Relaxed structures from a DFT study of these cases:
- a single Ru adatom on α-cristobalite SiO2(101) with 4.9 F per nm²
- a 2-atom Ru cluster on α-cristobalite SiO2(101) with 4.9 F per nm²
- a 3-atom Ru cluster on α-cristobalite SiO2(101) with 4.9 F per nm²
- a 4-atom Ru cluster on α-cristobalite SiO2(101) with 4.9 F per nm²
- a 5-atom Ru cluster on α-cristobalite SiO2(101) with 4.9 F per nm²
- a 6-atom Ru cluster on α-cristobalite SiO2(101) with 4.9 F per nm²

They can include metastable forms and reference structures, such as a clean host or a free molecule. Learned potentials proposed many of the starting structures, and made any amorphous part.

A slab (F8H8O56Ru2Si32, net moment 4 μB), relaxed in r2SCAN+rVV10 with the first 40 atoms held:
106
Lattice="12.8567 0 0 -2.0524 12.6918 0 0 0 26.7" pbc="T T F"
H 7.08 2.814 2
H 3.353 5.987 2
H -0.375 9.16 2
H 8.755 12.333 2
H 1.73 0.184 2.474
H 10.859 3.357 2.474
H 7.132 6.53 2.474
H 3.405 9.703 2.474
O 5.86 1.102 3.332
O 2.133 4.275 3.332
O 11.262 7.448 3.332
O 7.535 10.621 3.332
Si 6.589 2.542 3.355
Si 2.862 5.715 3.355
Si -0.866 8.888 3.355
Si 8.264 12.061 3.355
Si 2.254 0.294 3.843
O 9.267 0.518 3.774
Si 11.383 3.467 3.843
O 5.539 3.691 3.774
Si 7.656 6.64 3.843
O 1.812 6.864 3.774
Si 3.929 9.813 3.843
O 10.941 10.037 3.774
O 0 2.816 3.898
O 9.129 5.989 3.898
O 5.402 9.162 3.898
O 1.675 12.335 3.898
Si 5.232 0.017 4.345
O 2.383 1.84 4.29
Si 1.505 3.19 4.345
O 11.512 5.013 4.29
Si 10.634 6.363 4.345
O 7.785 8.186 4.29
Si 6.907 9.536 4.345
O 4.058 11.359 4.29
O 7.806 2.578 4.414
O 4.078 5.75 4.414
O 0.351 8.923 4.414
O 9.48 12.096 4.414
Si 9.103 1.719 4.846
Si 5.376 4.892 4.846
Si 1.65 8.065 4.848
Si 10.777 11.238 4.845
O 10.408 2.673 4.866
O 6.68 5.847 4.866
O 2.954 9.019 4.865
O -0.774 12.191 4.867
O 5.271 0.659 5.827
O 1.534 3.818 5.833
O 10.669 6.99 5.835
O 6.937 10.173 5.829
O 8.9 1.124 6.331
O 5.175 4.297 6.33
O 1.45 7.477 6.335
O 10.571 10.65 6.338
Si 4.715 0.363 7.312
O 0.238 2.109 7.32
Si 0.981 3.546 7.324
O 9.38 5.282 7.33
Si 10.132 6.71 7.329
O 5.688 8.45 7.341
Si 6.398 9.898 7.323
O 1.948 11.606 7.274
O 3.659 1.507 7.733
O -0.067 4.699 7.732
O 9.082 7.871 7.734
O 5.348 11.043 7.746
Si 9.51 1.277 7.821
Si 5.789 4.44 7.82
Si 2.071 7.618 7.823
Si -1.647 10.81 7.813
O 10.98 0.613 7.885
O 7.263 3.786 7.879
O 3.552 6.977 7.865
O -0.175 10.163 7.866
O 9.661 2.829 8.238
O 5.936 5.992 8.244
O 2.209 9.171 8.248
Si 12.482 1.001 8.312
Si 8.767 4.162 8.312
Si 5.054 7.333 8.313
Si 1.338 10.519 8.301
O -1.534 12.355 8.25
O 5.925 0.406 8.379
O 2.202 3.574 8.378
O 11.348 6.759 8.387
O 7.638 9.963 8.36
O 8.529 0.506 8.837
Si 3.501 2.719 8.792
O 4.808 3.657 8.826
Si -0.209 5.898 8.813
O 1.119 6.801 8.826
Si 8.911 9.08 8.78
O 10.246 10 8.846
Si 5.175 12.254 8.803
F 1.403 11.165 9.731
F 12.51 1.565 9.777
F 8.79 4.724 9.779
F 5.079 7.89 9.783
F 3.292 2.137 10.23
F -0.422 5.268 10.229
F 8.688 8.521 10.229
F 4.968 11.67 10.24
Ru -1.165 9.112 10.841
Ru 0.235 8.374 12.221

A slab (F8H8O56Ru2Si32, net moment 4 μB), relaxed in r2SCAN+rVV10 with the first 40 atoms held:
106
Lattice="12.8567 0 0 -2.0524 12.6918 0 0 0 26.7" pbc="T T F"
H 7.08 2.814 2
H 3.353 5.987 2
H -0.375 9.16 2
H 8.755 12.333 2
H 1.73 0.184 2.474
H 10.859 3.357 2.474
H 7.132 6.53 2.474
H 3.405 9.703 2.474
O 5.86 1.102 3.332
O 2.133 4.275 3.332
O 11.262 7.448 3.332
O 7.535 10.621 3.332
Si 6.589 2.542 3.355
Si 2.862 5.715 3.355
Si -0.866 8.888 3.355
Si 8.264 12.061 3.355
Si 2.254 0.294 3.843
O 9.267 0.518 3.774
Si 11.383 3.467 3.843
O 5.539 3.691 3.774
Si 7.656 6.64 3.843
O 1.812 6.864 3.774
Si 3.929 9.813 3.843
O 10.941 10.037 3.774
O 0 2.816 3.898
O 9.129 5.989 3.898
O 5.402 9.162 3.898
O 1.675 12.335 3.898
Si 5.232 0.017 4.345
O 2.383 1.84 4.29
Si 1.505 3.19 4.345
O 11.512 5.013 4.29
Si 10.634 6.363 4.345
O 7.785 8.186 4.29
Si 6.907 9.536 4.345
O 4.058 11.359 4.29
O 7.806 2.578 4.414
O 4.078 5.75 4.414
O 0.351 8.923 4.414
O 9.48 12.096 4.414
Si 9.104 1.718 4.846
Si 5.376 4.892 4.846
Si 1.65 8.065 4.845
Si 10.778 11.237 4.847
O 10.408 2.673 4.867
O 6.68 5.848 4.867
O 2.954 9.021 4.866
O -0.774 12.193 4.866
O 5.26 0.647 5.833
O 1.53 3.821 5.833
O 10.662 6.992 5.834
O 6.941 10.17 5.832
O 8.899 1.122 6.331
O 5.173 4.3 6.333
O 1.455 7.465 6.326
O 10.579 10.641 6.332
Si 4.707 0.377 7.325
O 0.248 2.102 7.321
Si 0.978 3.544 7.324
O 9.364 5.281 7.317
Si 10.108 6.715 7.323
O 5.648 8.459 7.315
Si 6.389 9.898 7.321
O 1.911 11.635 7.326
O 3.668 1.539 7.735
O -0.079 4.689 7.739
O 9.062 7.873 7.733
O 5.338 11.048 7.732
Si 9.514 1.275 7.82
Si 5.786 4.447 7.823
Si 2.056 7.623 7.82
Si -1.666 10.793 7.823
O 10.985 0.615 7.882
O 7.255 3.786 7.889
O 3.533 6.966 7.892
O -0.196 10.133 7.891
O 9.658 2.829 8.236
O 5.936 6.004 8.238
O 2.211 9.181 8.218
O -1.524 12.346 8.241
Si 12.492 0.988 8.309
Si 8.764 4.162 8.307
Si 5.043 7.335 8.289
Si 1.312 10.511 8.314
O 5.926 0.415 8.383
O 2.195 3.592 8.381
O 11.317 6.751 8.389
O 7.6 9.932 8.386
O 8.534 0.5 8.835
Si 3.497 2.742 8.8
O 4.8 3.686 8.84
Si -0.234 5.9 8.799
O 1.069 6.838 8.81
Si 8.904 9.079 8.796
O 10.207 10.019 8.835
Si 5.176 12.255 8.795
F 12.52 1.553 9.776
F 8.799 4.728 9.774
F 5.097 7.915 9.769
F 1.355 11.073 9.78
F 3.286 2.152 10.235
F -0.444 5.315 10.237
F 8.689 8.491 10.232
F 4.965 11.657 10.229
Ru 3.087 7.815 11.478
Ru 1.404 7.5 12.686

A slab (F8H8O56Ru2Si32, net moment 4 μB), relaxed in r2SCAN+rVV10 with the first 40 atoms held:
106
Lattice="12.8567 0 0 -2.0524 12.6918 0 0 0 26.7" pbc="T T F"
H 7.08 2.814 2
H 3.353 5.987 2
H -0.375 9.16 2
H 8.755 12.333 2
H 1.73 0.184 2.474
H 10.859 3.357 2.474
H 7.132 6.53 2.474
H 3.405 9.703 2.474
O 5.86 1.102 3.332
O 2.133 4.275 3.332
O 11.262 7.448 3.332
O 7.535 10.621 3.332
Si 6.589 2.542 3.355
Si 2.862 5.715 3.355
Si -0.866 8.888 3.355
Si 8.264 12.061 3.355
Si 2.254 0.294 3.843
O 9.267 0.518 3.774
Si 11.383 3.467 3.843
O 5.539 3.691 3.774
Si 7.656 6.64 3.843
O 1.812 6.864 3.774
Si 3.929 9.813 3.843
O 10.941 10.037 3.774
O 0 2.816 3.898
O 9.129 5.989 3.898
O 5.402 9.162 3.898
O 1.675 12.335 3.898
Si 5.232 0.017 4.345
O 2.383 1.84 4.29
Si 1.505 3.19 4.345
O 11.512 5.013 4.29
Si 10.634 6.363 4.345
O 7.785 8.186 4.29
Si 6.907 9.536 4.345
O 4.058 11.359 4.29
O 7.806 2.578 4.414
O 4.078 5.75 4.414
O 0.351 8.923 4.414
O 9.48 12.096 4.414
Si 9.104 1.718 4.846
Si 5.377 4.892 4.845
Si 1.65 8.064 4.847
Si 10.778 11.237 4.846
O 10.407 2.674 4.867
O 6.681 5.847 4.866
O 2.953 9.02 4.866
O -0.774 12.193 4.867
O 5.258 0.648 5.833
O 1.533 3.819 5.833
O 10.668 6.998 5.831
O 6.935 10.165 5.834
O 8.9 1.126 6.332
O 5.18 4.294 6.327
O 1.45 7.468 6.332
O 10.575 10.642 6.331
Si 4.705 0.373 7.324
O 0.232 2.111 7.318
Si 0.978 3.544 7.323
O 9.374 5.288 7.314
Si 10.115 6.726 7.321
O 5.637 8.463 7.33
Si 6.381 9.897 7.326
O 1.919 11.625 7.321
O 3.65 1.521 7.736
O -0.067 4.704 7.731
O 9.066 7.878 7.73
O 5.343 11.06 7.736
Si 9.512 1.274 7.822
Si 5.782 4.452 7.82
Si 2.061 7.622 7.823
Si -1.668 10.796 7.82
O 10.982 0.614 7.889
O 7.259 3.794 7.888
O 3.531 6.961 7.894
O -0.197 10.135 7.883
O 9.663 2.832 8.234
O 5.937 6.008 8.223
O 2.204 9.176 8.238
O -1.524 12.35 8.234
Si 12.49 0.991 8.308
Si 8.769 4.162 8.286
Si 5.038 7.339 8.316
Si 1.31 10.509 8.309
O 5.921 0.419 8.382
O 2.187 3.58 8.389
O 11.325 6.761 8.386
O 7.601 9.936 8.383
O 8.527 0.514 8.84
Si 3.493 2.73 8.799
O 4.793 3.672 8.813
Si -0.226 5.909 8.795
O 1.075 6.85 8.835
Si 8.903 9.084 8.795
O 10.207 10.023 8.835
Si 5.171 12.263 8.802
F 12.526 1.555 9.775
F 8.823 4.742 9.765
F 5.081 7.896 9.784
F 1.339 11.073 9.776
F 3.28 2.141 10.235
F -0.441 5.319 10.231
F 8.693 8.486 10.228
F 4.961 11.67 10.235
Ru 6.91 4.291 11.498
Ru 5.305 3.782 12.745

A slab (F8H8O56Ru2Si32, net moment 4 μB), relaxed in r2SCAN+rVV10 with the first 40 atoms held:
106
Lattice="12.8567 0 0 -2.0524 12.6918 0 0 0 26.7" pbc="T T F"
H 7.08 2.814 2
H 3.353 5.987 2
H -0.375 9.16 2
H 8.755 12.333 2
H 1.73 0.184 2.474
H 10.859 3.357 2.474
H 7.132 6.53 2.474
H 3.405 9.703 2.474
O 5.86 1.102 3.332
O 2.133 4.275 3.332
O 11.262 7.448 3.332
O 7.535 10.621 3.332
Si 6.589 2.542 3.355
Si 2.862 5.715 3.355
Si -0.866 8.888 3.355
Si 8.264 12.061 3.355
Si 2.254 0.294 3.843
O 9.267 0.518 3.774
Si 11.383 3.467 3.843
O 5.539 3.691 3.774
Si 7.656 6.64 3.843
O 1.812 6.864 3.774
Si 3.929 9.813 3.843
O 10.941 10.037 3.774
O 0 2.816 3.898
O 9.129 5.989 3.898
O 5.402 9.162 3.898
O 1.675 12.335 3.898
Si 5.232 0.017 4.345
O 2.383 1.84 4.29
Si 1.505 3.19 4.345
O 11.512 5.013 4.29
Si 10.634 6.363 4.345
O 7.785 8.186 4.29
Si 6.907 9.536 4.345
O 4.058 11.359 4.29
O 7.806 2.578 4.414
O 4.078 5.75 4.414
O 0.351 8.923 4.414
O 9.48 12.096 4.414
Si 9.104 1.719 4.845
Si 5.376 4.892 4.846
Si 1.65 8.066 4.845
Si 10.778 11.238 4.846
O 10.408 2.674 4.867
O 6.681 5.845 4.865
O 2.954 9.02 4.866
O -0.775 12.193 4.866
O 5.266 0.646 5.833
O 1.53 3.819 5.835
O 10.667 6.989 5.836
O 6.942 10.169 5.831
O 8.901 1.124 6.329
O 5.169 4.302 6.332
O 1.451 7.477 6.333
O 10.575 10.643 6.331
Si 4.704 0.367 7.319
O 0.231 2.094 7.305
Si 0.984 3.523 7.323
O 9.374 5.266 7.311
Si 10.104 6.706 7.32
O 5.667 8.428 7.291
Si 6.385 9.875 7.317
O 1.905 11.624 7.304
O 3.66 1.523 7.727
O 9.061 7.859 7.739
O 5.331 11.022 7.735
Si 9.506 1.265 7.822
Si 5.782 4.438 7.823
O -0.065 4.677 7.751
Si 2.075 7.637 7.817
Si -1.674 10.789 7.823
O 10.977 0.606 7.891
O 7.257 3.782 7.874
O 3.544 6.985 7.877
O -0.203 10.13 7.891
O 9.653 2.818 8.246
O 2.2 9.186 8.247
O -1.532 12.341 8.247
Si 12.485 0.984 8.306
Si 8.76 4.154 8.302
O 5.929 5.988 8.255
Si 5.053 7.336 8.311
Si 1.303 10.518 8.307
O 5.916 0.389 8.384
O 2.192 3.555 8.388
O 11.318 6.739 8.387
O 7.597 9.921 8.382
O 8.521 0.486 8.827
Si 3.501 2.715 8.812
O 4.82 3.637 8.831
Si -0.222 5.908 8.775
O 1.08 6.851 8.82
Si 8.897 9.07 8.797
O 10.202 10.008 8.832
Si 5.168 12.232 8.794
F 12.524 1.568 9.765
F 8.792 4.73 9.765
F 5.143 7.967 9.751
F 1.337 11.097 9.767
F 3.295 2.079 10.226
F 8.69 8.481 10.234
F 4.966 11.649 10.233
F -0.388 5.362 10.251
Ru 2.155 5.551 11.293
Ru 4.233 5.547 11.586

A slab (F8H8O56Ru2Si32, net moment 4 μB), relaxed in r2SCAN+rVV10 with the first 40 atoms held:
106
Lattice="12.8567 0 0 -2.0524 12.6918 0 0 0 26.7" pbc="T T F"
H 7.08 2.814 2
H 3.353 5.987 2
H -0.375 9.16 2
H 8.755 12.333 2
H 1.73 0.184 2.474
H 10.859 3.357 2.474
H 7.132 6.53 2.474
H 3.405 9.703 2.474
O 5.86 1.102 3.332
O 2.133 4.275 3.332
O 11.262 7.448 3.332
O 7.535 10.621 3.332
Si 6.589 2.542 3.355
Si 2.862 5.715 3.355
Si -0.866 8.888 3.355
Si 8.264 12.061 3.355
Si 2.254 0.294 3.843
O 9.267 0.518 3.774
Si 11.383 3.467 3.843
O 5.539 3.691 3.774
Si 7.656 6.64 3.843
O 1.812 6.864 3.774
Si 3.929 9.813 3.843
O 10.941 10.037 3.774
O 0 2.816 3.898
O 9.129 5.989 3.898
O 5.402 9.162 3.898
O 1.675 12.335 3.898
Si 5.232 0.017 4.345
O 2.383 1.84 4.29
Si 1.505 3.19 4.345
O 11.512 5.013 4.29
Si 10.634 6.363 4.345
O 7.785 8.186 4.29
Si 6.907 9.536 4.345
O 4.058 11.359 4.29
O 7.806 2.578 4.414
O 4.078 5.75 4.414
O 0.351 8.923 4.414
O 9.48 12.096 4.414
Si 9.103 1.719 4.845
Si 5.376 4.892 4.844
Si 1.648 8.065 4.846
Si 10.779 11.239 4.843
O 10.407 2.673 4.865
O 6.679 5.847 4.864
O 2.954 9.018 4.864
O -0.775 12.193 4.864
O 5.265 0.647 5.832
O 1.535 3.817 5.833
O 10.661 6.989 5.835
O 6.942 10.16 5.837
O 8.9 1.126 6.33
O 5.175 4.298 6.329
O 1.444 7.48 6.334
O 10.581 10.651 6.331
Si 4.705 0.356 7.317
O 0.222 2.108 7.305
Si 0.971 3.541 7.319
O 9.356 5.269 7.304
Si 10.111 6.696 7.321
O 5.633 8.442 7.304
Si 6.371 9.878 7.318
O 1.929 11.604 7.295
O 3.655 1.508 7.731
O -0.071 4.7 7.726
O 9.061 7.854 7.739
O 5.332 11.037 7.731
Si 9.505 1.273 7.823
Si 5.775 4.443 7.822
Si 2.049 7.616 7.827
Si -1.66 10.812 7.818
O 10.974 0.613 7.895
O 7.246 3.783 7.898
O 3.522 6.958 7.886
O -0.192 10.157 7.886
O 9.646 2.825 8.245
O 5.921 5.996 8.242
O -1.532 12.36 8.243
Si 12.481 1.001 8.307
Si 8.755 4.16 8.307
Si 5.028 7.331 8.302
O 2.196 9.166 8.259
Si 1.317 10.511 8.314
O 5.916 0.399 8.383
O 2.183 3.562 8.383
O 11.314 6.73 8.389
O 7.579 9.902 8.392
O 8.521 0.493 8.829
Si 3.489 2.716 8.792
O 4.787 3.665 8.824
Si -0.231 5.891 8.812
O 1.083 6.814 8.829
Si 8.902 9.077 8.77
O 10.195 10.028 8.815
Si 5.167 12.243 8.793
F 12.517 1.578 9.767
F 8.797 4.746 9.765
F 5.074 7.912 9.762
F 1.403 11.142 9.754
F 3.291 2.129 10.229
F -0.439 5.256 10.225
F 8.748 8.516 10.242
F 4.964 11.649 10.228
Ru 11.257 8.691 11.301
Ru 0.461 8.829 11.68

A slab (F8H8O56Ru2Si32, net moment 4 μB), relaxed in r2SCAN+rVV10 with the first 40 atoms held:
106
Lattice="12.8567 0 0 -2.0524 12.6918 0 0 0 26.7" pbc="T T F"
H 7.08 2.814 2
H 3.353 5.987 2
H -0.375 9.16 2
H 8.755 12.333 2
H 1.73 0.184 2.474
H 10.859 3.357 2.474
H 7.132 6.53 2.474
H 3.405 9.703 2.474
O 5.86 1.102 3.332
O 2.133 4.275 3.332
O 11.262 7.448 3.332
O 7.535 10.621 3.332
Si 6.589 2.542 3.355
Si 2.862 5.715 3.355
Si -0.866 8.888 3.355
Si 8.264 12.061 3.355
Si 2.254 0.294 3.843
O 9.267 0.518 3.774
Si 11.383 3.467 3.843
O 5.539 3.691 3.774
Si 7.656 6.64 3.843
O 1.812 6.864 3.774
Si 3.929 9.813 3.843
O 10.941 10.037 3.774
O 0 2.816 3.898
O 9.129 5.989 3.898
O 5.402 9.162 3.898
O 1.675 12.335 3.898
Si 5.232 0.017 4.345
O 2.383 1.84 4.29
Si 1.505 3.19 4.345
O 11.512 5.013 4.29
Si 10.634 6.363 4.345
O 7.785 8.186 4.29
Si 6.907 9.536 4.345
O 4.058 11.359 4.29
O 7.806 2.578 4.414
O 4.078 5.75 4.414
O 0.351 8.923 4.414
O 9.48 12.096 4.414
Si 9.103 1.719 4.846
Si 5.376 4.892 4.846
Si 1.649 8.065 4.848
Si 10.777 11.238 4.845
O 10.408 2.673 4.866
O 6.68 5.848 4.865
O 2.955 9.018 4.865
O -0.774 12.19 4.868
O 5.271 0.653 5.83
O 1.539 3.818 5.832
O 10.667 6.99 5.835
O 6.937 10.174 5.828
O 8.902 1.124 6.332
O 5.177 4.298 6.33
O 1.448 7.477 6.334
O 10.561 10.651 6.337
Si 4.722 0.347 7.316
O 0.246 2.087 7.294
Si 0.983 3.528 7.319
O 9.386 5.27 7.325
Si 10.138 6.698 7.33
O 5.712 8.434 7.336
Si 6.409 9.889 7.324
O 1.967 11.584 7.279
O 3.659 1.482 7.742
O -0.072 4.671 7.734
Si 9.514 1.271 7.822
Si 5.789 4.431 7.821
O 3.562 6.977 7.846
Si 2.075 7.604 7.822
O 9.091 7.857 7.75
O -0.174 10.159 7.841
Si -1.645 10.806 7.808
O 5.351 11.022 7.757
O 10.985 0.608 7.883
O 7.265 3.779 7.877
O 9.661 2.821 8.246
Si 12.488 0.995 8.304
Si 8.768 4.156 8.312
O 5.936 5.98 8.257
Si 5.06 7.327 8.31
O 2.199 9.152 8.267
Si 1.335 10.503 8.299
O -1.532 12.347 8.258
O 5.935 0.395 8.379
O 2.2 3.551 8.378
O 11.361 6.742 8.381
O 7.655 9.96 8.352
O 8.538 0.489 8.833
Si 3.502 2.7 8.794
O 4.808 3.639 8.82
Si -0.202 5.876 8.811
O 1.137 6.763 8.818
Si 8.92 9.074 8.787
Si 5.182 12.24 8.807
O 10.26 9.991 8.852
F 1.372 11.148 9.731
F 12.522 1.58 9.761
F 8.79 4.726 9.775
F 5.074 7.896 9.775
F 3.297 2.127 10.236
F -0.415 5.243 10.228
F 8.687 8.529 10.24
F 4.975 11.663 10.247
Ru -1.182 9.091 10.824
Ru 0.11 8.115 12.162

A slab (F8H8O56Ru2Si32), relaxed in r2SCAN+rVV10 with the first 40 atoms held:
106
Lattice="12.8567 0 0 -2.0524 12.6918 0 0 0 26.7" pbc="T T F"
H 7.08 2.814 2
H 3.353 5.987 2
H -0.375 9.16 2
H 8.755 12.333 2
H 1.73 0.184 2.474
H 10.859 3.357 2.474
H 7.132 6.53 2.474
H 3.405 9.703 2.474
O 5.86 1.102 3.332
O 2.133 4.275 3.332
O 11.262 7.448 3.332
O 7.535 10.621 3.332
Si 6.589 2.542 3.355
Si 2.862 5.715 3.355
Si -0.866 8.888 3.355
Si 8.264 12.061 3.355
Si 2.254 0.294 3.843
O 9.267 0.518 3.774
Si 11.383 3.467 3.843
O 5.539 3.691 3.774
Si 7.656 6.64 3.843
O 1.812 6.864 3.774
Si 3.929 9.813 3.843
O 10.941 10.037 3.774
O 0 2.816 3.898
O 9.129 5.989 3.898
O 5.402 9.162 3.898
O 1.675 12.335 3.898
Si 5.232 0.017 4.345
O 2.383 1.84 4.29
Si 1.505 3.19 4.345
O 11.512 5.013 4.29
Si 10.634 6.363 4.345
O 7.785 8.186 4.29
Si 6.907 9.536 4.345
O 4.058 11.359 4.29
O 7.806 2.578 4.414
O 4.078 5.75 4.414
O 0.351 8.923 4.414
O 9.48 12.096 4.414
Si 9.104 1.719 4.844
Si 5.376 4.894 4.848
Si 1.646 8.066 4.844
Si 10.779 11.237 4.848
O 10.407 2.674 4.868
O 6.681 5.848 4.866
O 2.958 9.011 4.864
O -0.778 12.196 4.864
O 5.262 0.649 5.832
O 1.538 3.818 5.835
O 10.667 6.992 5.833
O 6.948 10.165 5.834
O 8.909 1.124 6.335
O 5.184 4.326 6.348
O 1.423 7.457 6.319
O 10.575 10.643 6.331
Si 4.705 0.33 7.316
O 0.275 2.082 7.316
Si 1 3.525 7.327
O 9.401 5.261 7.318
Si 10.133 6.703 7.326
O 5.691 8.419 7.316
Si 6.424 9.858 7.323
O 1.959 11.577 7.303
Si 9.545 1.27 7.814
O 3.671 1.49 7.751
Si 5.786 4.451 7.844
O -0.051 4.67 7.757
O 3.527 6.942 7.818
Si 2.053 7.621 7.797
O 9.077 7.843 7.755
O -0.143 10.121 7.817
Si -1.611 10.766 7.803
O 5.355 10.993 7.757
O 11.012 0.613 7.875
O 7.266 3.812 7.9
O 2.239 9.162 8.218
O -1.499 12.322 8.243
O 5.964 0.417 8.348
Si 12.526 0.966 8.308
O 9.656 2.816 8.257
Si 8.78 4.162 8.315
O 5.901 5.996 8.32
Si 5.009 7.331 8.286
O 2.22 3.564 8.383
O 11.352 6.742 8.381
O 7.636 9.917 8.382
Si 1.334 10.543 8.438
Si 5.203 12.256 8.735
O 8.572 0.466 8.829
Si 3.513 2.701 8.802
O 4.82 3.638 8.84
Si -0.204 5.892 8.802
O 1.104 6.827 8.829
Si 8.947 9.069 8.799
O 10.258 9.989 8.821
F 4.942 7.987 9.732
F 12.546 1.544 9.768
F 8.824 4.733 9.779
F 3.302 2.129 10.247
F -0.415 5.325 10.247
F 8.717 8.507 10.245
F 4.986 11.664 10.22
Ru 3.058 10.431 10.568
Ru 1.192 11.293 10.642
F -0.282 11.96 11.559

A slab (F8H8O56Ru2Si32, net moment 4 μB), relaxed in PBEsol with the first 40 atoms held:
106
Lattice="12.8567 0 0 -2.0524 12.6918 0 0 0 26.7" pbc="T T F"
H 7.08 2.814 2
H 3.353 5.987 2
H -0.375 9.16 2
H 8.755 12.333 2
H 1.73 0.184 2.474
H 10.859 3.357 2.474
H 7.132 6.53 2.474
H 3.405 9.703 2.474
O 5.86 1.102 3.332
O 2.133 4.275 3.332
O 11.262 7.448 3.332
O 7.535 10.621 3.332
Si 6.589 2.542 3.355
Si 2.862 5.715 3.355
Si -0.866 8.888 3.355
Si 8.264 12.061 3.355
Si 2.254 0.294 3.843
O 9.267 0.518 3.774
Si 11.383 3.467 3.843
O 5.539 3.691 3.774
Si 7.656 6.64 3.843
O 1.812 6.864 3.774
Si 3.929 9.813 3.843
O 10.941 10.037 3.774
O 0 2.816 3.898
O 9.129 5.989 3.898
O 5.402 9.162 3.898
O 1.675 12.335 3.898
Si 5.232 0.017 4.345
O 2.383 1.84 4.29
Si 1.505 3.19 4.345
O 11.512 5.013 4.29
Si 10.634 6.363 4.345
O 7.785 8.186 4.29
Si 6.907 9.536 4.345
O 4.058 11.359 4.29
O 7.806 2.578 4.414
O 4.078 5.75 4.414
O 0.351 8.923 4.414
O 9.48 12.096 4.414
Si 9.106 1.718 4.858
O 10.414 2.675 4.883
Si 5.379 4.891 4.86
O 6.687 5.847 4.882
Si 1.653 8.065 4.857
O 2.96 9.022 4.882
Si 10.781 11.237 4.858
O -0.768 12.194 4.882
O 5.267 0.641 5.843
O 1.53 3.812 5.848
O 10.666 6.983 5.848
O 6.938 10.16 5.845
O 8.903 1.129 6.353
O 5.173 4.309 6.358
O 1.452 7.48 6.355
O 10.576 10.65 6.354
Si 4.71 0.376 7.342
Si 10.111 6.714 7.345
Si 6.39 9.883 7.345
O 1.903 11.633 7.349
O 0.233 2.104 7.359
Si 0.992 3.535 7.35
O 9.374 5.272 7.358
O 5.662 8.436 7.352
O 3.661 1.542 7.739
O -0.059 4.699 7.771
Si 2.075 7.643 7.849
O 9.063 7.876 7.756
O 5.333 11.039 7.756
O 10.983 0.597 7.924
Si 9.513 1.274 7.852
O 7.261 3.775 7.911
Si 5.787 4.447 7.857
O 3.541 6.966 7.918
O -0.197 10.12 7.921
Si -1.666 10.797 7.853
O 9.675 2.827 8.289
O 5.945 5.997 8.306
O 2.226 9.196 8.28
O -1.509 12.35 8.29
O 5.924 0.417 8.413
Si 12.488 0.988 8.362
O 2.203 3.586 8.423
Si 8.764 4.158 8.358
O 11.324 6.764 8.421
Si 5.047 7.337 8.371
O 7.606 9.947 8.414
Si 1.308 10.521 8.357
Si 3.507 2.724 8.845
Si -0.216 5.92 8.817
Si 8.904 9.08 8.832
Si 5.172 12.244 8.829
O 8.531 0.5 8.875
O 4.829 3.649 8.882
O 1.079 6.877 8.872
O 10.214 10.022 8.879
F 12.514 1.553 9.838
F 8.79 4.719 9.835
F 5.101 7.936 9.832
F 1.332 11.083 9.832
F 3.292 2.074 10.262
F -0.41 5.357 10.293
F 8.69 8.489 10.275
F 4.961 11.661 10.276
Ru 2.086 5.345 11.488
Ru 4.101 5.442 11.924

A slab (F8H8O56Ru2Si32, net moment 4 μB), relaxed in rev-vdW-DF2 with the first 40 atoms held:
106
Lattice="12.8567 0 0 -2.0524 12.6918 0 0 0 26.7" pbc="T T F"
H 7.08 2.814 2
H 3.353 5.987 2
H -0.375 9.16 2
H 8.755 12.333 2
H 1.73 0.184 2.474
H 10.859 3.357 2.474
H 7.132 6.53 2.474
H 3.405 9.703 2.474
O 5.86 1.102 3.332
O 2.133 4.275 3.332
O 11.262 7.448 3.332
O 7.535 10.621 3.332
Si 6.589 2.542 3.355
Si 2.862 5.715 3.355
Si -0.866 8.888 3.355
Si 8.264 12.061 3.355
Si 2.254 0.294 3.843
O 9.267 0.518 3.774
Si 11.383 3.467 3.843
O 5.539 3.691 3.774
Si 7.656 6.64 3.843
O 1.812 6.864 3.774
Si 3.929 9.813 3.843
O 10.941 10.037 3.774
O 0 2.816 3.898
O 9.129 5.989 3.898
O 5.402 9.162 3.898
O 1.675 12.335 3.898
Si 5.232 0.017 4.345
O 2.383 1.84 4.29
Si 1.505 3.19 4.345
O 11.512 5.013 4.29
Si 10.634 6.363 4.345
O 7.785 8.186 4.29
Si 6.907 9.536 4.345
O 4.058 11.359 4.29
O 7.806 2.578 4.414
O 4.078 5.75 4.414
O 0.351 8.923 4.414
O 9.48 12.096 4.414
Si 9.104 1.715 4.865
O 10.415 2.675 4.892
Si 5.377 4.888 4.866
O 6.689 5.846 4.891
Si 1.651 8.061 4.864
O 2.961 9.021 4.891
Si 10.779 11.234 4.865
O -0.767 12.193 4.891
O 5.266 0.653 5.842
O 1.533 3.825 5.846
O 10.665 6.998 5.845
O 6.936 10.171 5.845
O 8.893 1.111 6.356
O 5.162 4.29 6.359
O 1.443 7.46 6.358
O 10.566 10.632 6.357
Si 4.689 0.375 7.334
O 0.224 2.094 7.33
Si 0.971 3.539 7.341
O 9.36 5.264 7.325
Si 10.088 6.717 7.336
O 5.643 8.429 7.328
Si 6.367 9.885 7.338
O 1.897 11.618 7.321
O 3.624 1.533 7.729
O 9.027 7.873 7.743
O 5.301 11.04 7.745
O -0.095 4.697 7.753
O 10.98 0.573 7.928
Si 9.509 1.256 7.858
O 7.258 3.746 7.912
Si 5.782 4.425 7.86
O 3.534 6.93 7.928
Si 2.066 7.616 7.856
O -0.199 10.093 7.923
Si -1.67 10.777 7.858
Si 12.492 0.978 8.348
O 9.682 2.817 8.281
Si 8.765 4.149 8.341
O 5.952 5.983 8.295
O 2.232 9.176 8.276
Si 1.312 10.505 8.343
O -1.502 12.337 8.283
O 5.895 0.42 8.421
O 2.175 3.59 8.43
O 11.294 6.767 8.426
Si 5.046 7.323 8.357
O 7.577 9.948 8.422
Si 3.479 2.715 8.842
Si -0.248 5.91 8.819
Si 8.877 9.073 8.833
Si 5.146 12.241 8.832
O 8.514 0.491 8.88
O 4.81 3.634 8.883
O 1.059 6.858 8.878
O 10.197 10.008 8.883
F 12.528 1.566 9.82
F 8.8 4.734 9.815
F 5.107 7.936 9.819
F 1.344 11.09 9.815
F 3.259 2.058 10.261
F -0.451 5.32 10.284
F 8.663 8.464 10.275
F 4.933 11.639 10.276
Ru 2.157 5.323 11.697
Ru 4.189 5.464 12.106
